Relaxed structures: amorphous Si68Al32 oxynitride with 15% N

A learned potential made each cell by melting and quenching, and DFT then relaxed it at 0 K.

A cell of the glass, with its volume free (Al12N10O55Si26), relaxed in r2SCAN+rVV10:
103
Lattice="10.9608 0 0 0 10.9608 0 0 0 10.9608" pbc="T T T"
O 4.034 0.427 0.065
O 5.85 2.213 0.114
O 8.768 2.534 0.115
O 3.455 4.065 0.209
Al 2.569 10.349 0.426
Si 2.298 7.137 0.472
O 2.647 8.667 0.654
N 0.602 6.799 0.825
O 8.074 9.172 0.871
O 3.299 6.291 1.468
Si 3.855 4.779 1.59
Al 4.658 0.375 1.735
Si 8.852 2.728 1.722
Al 6.115 2.893 1.682
O 8.545 4.331 1.882
O 5.43 4.516 1.853
O 5.99 10.335 1.986
O 10.577 8.871 2.314
Si 7.292 9.457 2.257
O 3.053 10.72 2.288
O 10.282 2.416 2.396
Si 0.067 7.306 2.393
O 4.803 1.95 2.545
N 7.524 2.011 2.505
O 9.608 6.561 2.661
O 3.073 3.937 2.778
O 6.861 8.033 2.871
Si 8.857 5.231 3.167
N 8.42 10.298 3.216
O 0.049 0.2 3.359
Si 10.049 9.862 3.484
Si 3.895 2.816 3.615
O 1.137 7.13 3.55
Si 7.812 0.876 3.755
Si 10.521 1.702 3.846
O 7.453 5.622 3.835
Al 2.875 10.848 4.048
Si 6.874 7.09 4.175
O 3.059 1.629 4.309
O 9.772 4.482 4.275
O 9.078 1.478 4.605
O 4.864 3.666 4.637
O 6.537 0.435 4.666
O 5.37 6.844 4.665
O 0.608 2.35 4.808
Al 4.458 5.428 4.994
O 2.715 5.616 5.034
N 10.362 9.19 5.09
O 4.154 10.109 5.106
O 7.978 7.741 5.207
Al 1.505 6.918 5.252
O 1.635 10.918 5.346
O 10.465 6.592 5.643
Si 5.444 0.022 5.779
Si 10.095 4.923 5.808
Si 9.445 7.919 5.823
O 2.026 8.534 5.826
Al 1.839 1.761 5.886
Si 0.808 9.667 6.001
O 0.446 4.32 6.419
O 4.962 1.349 6.455
N 3.025 3.102 6.501
Al 4.999 3.106 6.521
Al 2.156 4.683 6.496
O 8.757 4.824 6.674
O 4.744 5.048 6.701
Al 3.775 9.045 6.771
O 5.74 9.793 6.895
O 6.648 3.297 7.161
O 1.803 6.348 7.169
O 4.225 7.512 7.434
O 9.367 8.139 7.436
N 0.328 10.007 7.596
O 6.651 6.615 7.706
N 1.597 1.416 7.798
Si 7.964 3.913 7.798
Si 5.107 6.229 7.785
O 8.392 10.502 7.818
O 2.976 10.041 7.936
Si 2.639 2.663 8.112
Si 9.716 9.643 8.119
Al 6.786 10.047 8.335
O 9.114 2.909 8.505
Si 1.644 10.821 8.467
N 2.292 4.327 8.747
Si 1.656 5.947 8.725
N 4.11 2.557 9.067
O 0.124 6.315 9.106
Al 7.699 6.595 9.055
O 5.921 0.275 9.234
O 4.81 5.417 9.211
N 7.871 4.815 9.306
O 7.329 8.483 9.395
Si 3.808 4.194 9.619
O 9.794 9.436 9.755
O 2.52 6.704 9.875
Si 5.029 1.37 9.978
Si 9.012 3.698 9.957
O 1.532 10.78 10.083
O 9.018 7.03 10.466
Si 8.588 8.658 10.458
Si 10.494 6.165 10.604
O 10.193 4.585 10.703

A cell of the glass, with its volume free (Al12N10O55Si26), relaxed in r2SCAN+rVV10:
103
Lattice="11.1025 0 0 0 11.1025 0 0 0 11.1025" pbc="T T T"
O 10.875 2.441 0.136
O 1.037 4.665 0.191
O 8.239 9.744 0.271
O 6.269 5.585 0.465
Al 5.997 7.435 0.616
O 4.333 7.788 0.578
Si 1.49 6.113 0.704
Si 7.772 4.883 0.843
Si 0.289 1.094 0.916
Al 6.663 0.555 0.991
Si 9.791 7.344 1.096
O 1.87 1.089 1.338
O 0.194 6.912 1.257
O 8.752 6.121 1.553
O 6.054 1.938 1.873
O 2.511 6.088 1.938
O 6.861 8.203 1.866
Si 8.01 9.301 1.868
O 9.438 8.543 2.141
O 10.543 1.013 2.31
N 7.846 3.959 2.257
N 7.561 10.824 2.369
O 3.222 2.912 2.702
Si 2.624 1.423 2.759
Si 6.745 2.882 2.955
O 3.734 0.341 3.273
Al 8.509 5.466 3.252
O 4.332 5.713 3.543
Si 2.751 6.665 3.472
O 7.039 6.192 3.747
Si 11.007 1.623 3.758
O 10.74 3.21 3.761
Al 3.233 4.217 3.788
N 2.835 8.23 3.845
O 1.489 1.343 3.925
Si 7.329 0.062 3.977
O 5.792 3.781 3.983
O 7.342 1.794 4.193
O 9.897 5.581 4.231
Si 5.766 5.451 4.306
N 1.97 5.478 4.39
O 5.906 10.676 4.511
Si 4.381 11.081 4.716
O 8.436 10.37 4.836
O 10.258 1.02 5.014
Si 10.287 4.207 4.982
Si 2.66 8.699 5.404
O 3.253 3.73 5.544
O 8.881 3.69 5.628
O 4.357 1.313 5.721
Si 9.31 0.091 5.944
Si 1.916 4.816 5.935
O 5.675 5.657 5.886
N 3.647 10.086 5.87
Al 7.71 2.497 5.984
O 1.181 9.057 5.968
O 0.4 4.217 6.089
Al 4.543 2.902 6.42
O 3.429 7.735 6.573
O 8.233 1.03 6.685
O 6.26 3.296 6.766
O 10.228 10.323 6.884
Al 3.237 0.552 7.067
O 1.541 0.358 7.155
Si 0.701 10.047 7.191
Al 6.555 5.079 7.275
O 2.417 5.352 7.371
Al 4.378 9.134 7.397
O 6.003 8.445 7.497
O 3.608 2.339 7.83
Al 3.575 6.517 7.874
O 8.15 5.171 8.017
O 4.237 10.734 8.361
N 5.399 5.835 8.559
N 0.922 9.314 8.668
O 8.477 2.719 8.799
Si 5.74 7.56 8.822
O 6.182 1.191 8.869
N 4.02 8.007 9.035
O 10.583 4.215 9.148
Si 8.97 4.275 9.064
O 8.767 9.806 9.082
Si 3.213 2.741 9.401
O 1.617 2.785 9.472
Si 4.944 0.424 9.644
Si 7.247 2.12 9.649
O 3.817 4.103 9.976
Al 5.412 4.736 10.118
N 6.796 7.855 10.079
Si 8.258 8.642 10.063
Si 1.027 9.936 10.124
O 3.794 1.441 10.176
O 6.427 3.327 10.312
Si 0.46 3.562 10.276
Al 9.2 10.943 10.363
O 2.136 6.891 10.549
O 8.615 4.668 10.611
O 9.448 7.658 10.645
Si 3.237 8.108 10.559
O 7.966 1.139 10.804
O 2.353 9.468 10.945
N 10.992 10.93 10.915
O 5.57 10.854 10.963

A cell of the glass, with its volume free (Al11N9O53Si25), relaxed in r2SCAN+rVV10:
98
Lattice="10.851 0 0 0 10.851 0 0 0 10.851" pbc="T T T"
O 7.15 3.965 0.018
N 5.162 5.783 0.048
Al 10.134 1.934 0.16
O 1.864 9.707 0.287
Si 3.192 10.623 0.361
O 3.246 7.203 0.514
O 2.45 4.103 0.559
O 10.269 0.105 0.659
O 2.826 1.334 0.718
Si 4.976 7.408 0.741
Si 5.98 4.539 0.956
Al 1.72 8.118 0.977
O 8.942 8.672 1.001
O 4.996 3.403 1.51
O 4.098 9.935 1.468
O 9.743 2.135 1.848
O 6.618 5.248 2.288
Si 10.256 0.719 2.373
N 5.253 7.622 2.381
O 0.156 8.224 2.393
Si 9.436 8.749 2.522
O 2.431 8.049 2.852
Al 4.069 8.941 2.864
O 9.486 10.304 3.036
O 0.791 0.989 3.196
Al 4.366 3.587 3.167
Si 5.609 6.22 3.23
O 2.958 2.622 3.421
O 8.606 7.779 3.436
O 0.491 3.618 3.524
O 4.286 5.335 3.468
Si 1.069 7.757 3.734
Si 1.465 2.354 3.845
N 8.922 4.965 3.838
O 7.883 2.084 3.956
O 0.637 6.202 3.979
Si 10.56 4.852 4.179
O 4.231 9.985 4.162
Al 7.415 3.742 4.335
O 5.591 3.199 4.384
Si 8.287 6.465 4.35
O 6.651 6.481 4.469
O 0.765 8.623 5.028
Si 7.907 1.282 5.341
O 1.418 2.255 5.503
O 7.655 10.522 5.498
O 9.494 1.437 5.716
O 9.134 6.798 5.692
Si 4.378 10.043 5.738
Al 5.212 2.322 5.914
O 7.429 4.468 5.95
O 0.095 4.576 5.921
O 5.681 9.054 6.133
O 4.536 0.732 6.198
O 6.866 1.934 6.39
N 3.083 9.313 6.511
Al 1.293 9.456 6.479
Si 0.744 3.166 6.623
Si 7.087 9.582 6.678
O 4.106 3.359 6.834
O 2.407 6.623 6.805
Si 10.032 0.942 7.147
Al 0.908 5.832 7.062
O 0.221 10.618 7.056
Si 8.976 7.182 7.245
O 8.303 8.664 7.211
Si 7.267 4.804 7.477
Si 3.061 7.958 7.511
O 1.715 4.108 7.6
O 10.75 2.319 7.68
O 7.821 6.279 7.909
O 8.736 0.532 8.016
N 10.508 6.88 7.957
Si 3.326 3.82 8.125
O 5.797 4.852 8.137
O 6.519 10.159 8.216
O 1.596 8.55 8.273
O 8.099 3.739 8.38
N 4.429 7.75 8.441
Si 7.502 0.438 9.045
O 3.399 5.224 9.019
Al 5.025 6.128 8.97
Si 0.342 7.909 9.168
Al 5.175 9.227 9.222
N 6.33 1.731 9.303
N 3.447 2.599 9.343
Si 4.66 1.413 9.384
O 10.144 9.121 9.52
Si 7.513 2.992 9.664
N 4.189 10.723 9.756
O 8.698 1.992 10.083
O 7.935 10.399 10.314
O 0.772 2.434 10.357
O 0.827 7.23 10.549
O 5.767 8.405 10.63
Si 2.317 2.633 10.741
Al 3.257 5.482 10.821
Si 9.344 9.766 10.751

A cell of the glass, with its volume free (Al13N9O54Si24), relaxed in r2SCAN+rVV10:
100
Lattice="10.5706 0 0 0 10.5706 0 0 0 10.5706" pbc="T T T"
O 8.448 4.173 0.013
N 2.526 3.93 0.16
O 5.945 8.236 0.235
Al 5.323 1.958 0.332
O 6.883 1.086 0.444
Si 2.966 5.555 0.353
O 4.623 0.252 0.507
Si 6.953 4.453 0.526
O 6.649 6.094 0.697
Al 6.225 9.941 0.745
O 1.642 6.445 0.797
N 9.481 7.23 0.88
O 1.243 9.858 0.878
O 9.463 0.823 1.016
Al 3.19 9.866 0.965
O 0.027 3.755 1.209
Si 5.208 7.167 1.236
Si 1.587 3.478 1.501
O 4.203 5.788 1.491
O 3.78 8.289 1.469
O 1.828 1.846 1.685
O 4.712 2.486 1.86
O 6.935 3.849 2.04
Al 10.528 10.489 1.967
O 6.76 9.645 2.385
Si 9.678 7.452 2.555
O 1.922 4.4 2.825
O 3.01 10.238 2.793
Si 5.744 3.134 2.858
N 5.488 7.421 2.965
N 10.308 8.977 2.982
Si 2.208 1.087 3.076
O 8.164 7.367 3.164
O 0.118 6.371 3.302
Al 3.748 8.442 3.325
Si 6.89 8.363 3.341
Al 4.544 5.916 3.493
O 2.875 6.728 3.559
N 0.633 0.768 3.743
Si 1.545 5.742 3.691
O 5.109 4.292 3.809
O 6.37 2.043 3.898
O 3.046 2.168 3.872
Si 0.191 9.754 4.373
O 8.988 2.309 4.663
O 7.011 8.991 4.836
Si 7.463 2.273 5.051
O 5.042 6.161 5.246
N 4.058 8.735 5.157
O 1.501 9.379 5.219
Al 10.484 1.752 5.301
O 1.573 5.311 5.261
O 9.433 10.127 5.261
Si 3.119 2.285 5.47
O 7.12 3.789 5.655
Al 5.382 4.477 5.748
O 1.467 2.74 5.789
Si 7.935 9.862 5.812
O 3.932 3.537 5.932
Si 2.96 9.792 5.895
N 3.725 0.805 5.972
O 7.121 0.807 5.981
Si 4.567 7.46 6.173
Si 1.126 4.302 6.427
O 8.008 6.439 6.415
O 10.117 4.347 6.587
Al 8.427 4.792 6.728
Al 5.392 0.895 6.918
O 10.217 1.349 6.947
O 3.317 6.883 6.991
O 5.808 7.75 7.172
O 8.006 9.083 7.199
Si 7.41 7.544 7.443
O 2.532 9.712 7.451
O 5.797 2.372 7.632
O 5.229 4.84 7.618
O 2.135 4.373 7.779
Al 3.603 5.548 8.005
O 7.712 4.139 8.139
O 4.957 10.457 8.268
Si 6.199 3.702 8.435
Si 3.374 0.058 8.514
Si 10.136 1.391 8.531
O 2.9 1.59 8.824
O 7.812 7.131 8.92
O 0.355 0.038 9.048
O 8.608 1.149 9.049
Al 1.995 3.071 9.166
N 0.171 2.793 9.261
O 0.651 8.002 9.507
O 10.533 5.423 9.648
O 3.648 6.133 9.612
Si 1.131 9.486 9.832
O 2.8 9.665 9.76
N 5.854 3.574 10.09
Si 10.003 3.984 10.259
Si 8.329 0.525 10.505
Si 0.249 6.765 10.519
O 7.923 9.515 10.483
Al 7.781 7.627 10.552

A cell of the glass, with its volume free (Al12N10O55Si26), relaxed in r2SCAN+rVV10:
103
Lattice="11.0037 0 0 0 11.0037 0 0 0 11.0037" pbc="T T T"
O 6.608 1.512 0.145
N 1.045 2.491 0.304
Al 0.381 7.668 0.35
O 3.683 1.493 0.365
O 9.068 2.183 0.448
O 4.664 7.927 0.449
O 10.283 4.438 0.478
O 2.044 8.185 0.49
O 8.363 10.691 0.676
Si 5.976 8.719 0.927
Si 7.939 1.185 1.084
O 5.632 10.342 1.149
Si 9.747 9.99 1.2
O 10.647 0.293 1.63
Si 10.645 5.272 1.828
N 10.815 6.901 1.906
Al 1.2 2.813 2.157
O 1.179 4.636 2.334
O 7.467 1.219 2.607
O 6.276 8.562 2.592
O 9.435 9.191 2.554
O 3.696 9.564 2.595
O 1.84 1.352 2.834
O 10.577 2.648 2.755
Si 0.599 0.311 2.938
O 1.07 9.757 2.914
Al 5.242 10.16 2.929
O 9.581 4.923 3.03
O 5.904 3.434 3.199
O 3.633 4.729 3.16
O 5.837 6.111 3.288
Al 9.84 7.658 3.273
Al 2.242 5.673 3.379
Si 2.451 9.136 3.47
Si 5.124 4.71 3.732
O 8.252 7.124 3.735
Si 9.847 3.547 3.841
Si 6.709 7.355 3.769
N 2.328 7.485 3.787
Al 6.909 2.245 3.895
O 10.764 0.661 4.32
O 8.471 2.947 4.436
O 5.315 10.977 4.415
O 2.495 9.873 4.922
O 1.606 5.557 5.126
O 10.628 3.828 5.213
Si 1.509 7.235 5.234
N 10.766 7.363 5.249
O 6.174 7.929 5.225
O 5.124 4.718 5.36
N 6.665 1.837 5.709
Si 5.811 0.449 5.904
Si 10.789 0.489 5.882
Al 0.007 5.329 5.912
Al 8.24 2.568 6.19
O 8.495 8.315 6.21
O 10.499 9.96 6.182
Al 3.115 10.223 6.403
Si 10.076 8.424 6.47
Si 6.958 8.62 6.497
O 6.672 10.208 6.502
O 1.177 0.959 6.61
O 9.672 1.466 6.724
O 2.056 7.709 6.692
Si 4.959 4.854 6.934
N 4.361 0.533 7.023
O 8.479 3.935 7.181
O 4.219 8.892 7.181
O 3.947 6.071 7.271
O 4.257 3.45 7.468
O 6.34 5.297 7.629
O 0.018 5.584 7.578
Si 3.374 7.508 7.62
Si 4.065 1.953 8.033
O 2.31 10.188 8.004
O 6.671 8.177 8.066
N 10.428 8.196 8.139
Si 1.368 0.497 8.191
Si 7.76 4.83 8.319
Si 9.658 1.435 8.48
Al 4.331 10.117 8.528
O 8.077 1.42 8.668
Si 10.349 6.525 8.701
N 10.792 0.139 8.809
O 8.751 6.046 8.768
N 2.487 1.669 8.881
O 8.521 9.81 9.003
O 5.181 1.765 9.219
O 10.309 2.73 9.245
O 3.263 7.692 9.213
Si 7.105 9.15 9.315
Si 10.116 9.506 9.256
O 5.92 10.297 9.381
Al 6.88 2.297 9.586
O 7.284 3.947 9.582
O 0.154 6.514 10.067
O 3.684 10.057 10.22
Si 2.381 1.886 10.574
Si 3.336 8.471 10.664
Al 5.092 0.483 10.822
O 7.088 8.424 10.797
Si 10.404 2.941 10.882
N 10.404 9.151 10.873

A cell of the glass, with its volume free (Al12N10O55Si26), relaxed in r2SCAN+rVV10:
103
Lattice="10.9678 0 0 0 10.9678 0 0 0 10.9678" pbc="T T T"
Si 1.299 0.535 0.095
O 6.201 6.826 0.427
O 4.071 2.761 0.509
Si 3.077 4.011 0.694
Si 3.806 9.933 0.789
O 2.226 10.355 0.758
O 7.01 3.252 0.942
N 4.025 5.397 1.145
Si 9.465 8.659 1.112
O 0.722 1.464 1.24
Si 9.867 5.765 1.15
N 8.86 7.114 1.453
O 0.065 8.796 1.6
O 9.566 4.274 1.738
O 0.369 6.157 1.732
O 2.008 3.808 1.853
O 2.49 7.641 1.878
Al 7.066 6.945 1.98
O 8.699 9.838 1.965
O 5.781 1.204 2.141
Si 0.92 7.586 2.174
Si 6.867 2.371 2.279
Si 3.578 6.483 2.319
O 8.457 1.95 2.509
Al 1.592 2.281 2.506
N 4.38 10.011 2.486
Si 9.533 3.115 2.824
O 4.883 7.336 2.81
O 3.073 1.435 2.907
Si 4.491 0.709 3.078
O 6.837 8.583 3.07
O 7.16 5.759 3.156
Si 5.159 8.828 3.398
O 0.044 2.669 3.514
Si 8.148 9.573 3.472
O 6.352 3.233 3.568
O 2.876 5.883 3.672
O 0.837 7.632 3.866
O 9.008 3.799 4.237
O 7.453 10.76 4.327
Al 7.293 4.669 4.416
O 9.297 8.927 4.38
Si 2.255 7.031 4.625
N 5.045 1.081 4.711
O 3.243 8.308 4.673
Al 4.901 2.976 4.791
O 5.339 9.445 5.004
O 3.204 3.233 5.166
Al 10.445 3.308 5.174
Al 10.699 8.336 5.16
Si 6.158 10.948 5.344
O 5.684 4.42 5.485
N 7.932 5.204 6.112
O 1.813 6.656 6.061
O 10.217 6.923 6.124
Al 4.163 8.455 6.126
O 0.847 9.251 6.126
N 0.686 4.213 6.318
O 5.259 7.192 6.311
O 10.131 2.156 6.457
Si 2.503 3.701 6.549
Si 8.788 6.444 6.831
Si 6.54 4.554 6.889
N 6.571 10.956 7
Al 0.577 5.942 7.082
N 7.853 7.828 7.226
Si 0.229 2.881 7.44
O 6.526 3.016 7.364
N 1.822 2.336 7.465
Si 1.579 9.31 7.546
N 3.436 4.6 7.553
Si 6.275 7.234 7.55
Al 7.756 9.642 7.594
O 3.124 8.552 7.663
O 2.153 10.766 7.856
Al 6.025 1.501 7.985
O 6.303 5.685 8.056
O 9.672 5.68 8.062
O 9.198 10.244 8.297
Si 2.614 1.226 8.381
O 4.255 1.396 8.457
O 1.419 6.133 8.608
O 5.703 8.371 8.585
O 0.525 8.878 8.702
O 10.597 3.383 8.863
Si 2.781 5.289 8.889
Al 4.101 8.149 9.244
Si 9.598 4.586 9.303
Si 10.289 9.782 9.383
O 8.157 3.909 9.586
O 4.011 6.381 9.577
O 6.26 1.963 9.758
O 2.352 1.3 10.004
O 0.087 0.043 10.105
O 2.465 4.371 10.202
O 5.648 4.505 10.152
Al 4.498 1.57 10.34
Si 6.812 3.418 10.331
O 10.058 5.46 10.547
O 9.462 8.953 10.495
Si 5.075 5.843 10.841
O 3.896 8.588 10.877
O 4.69 10.963 10.914
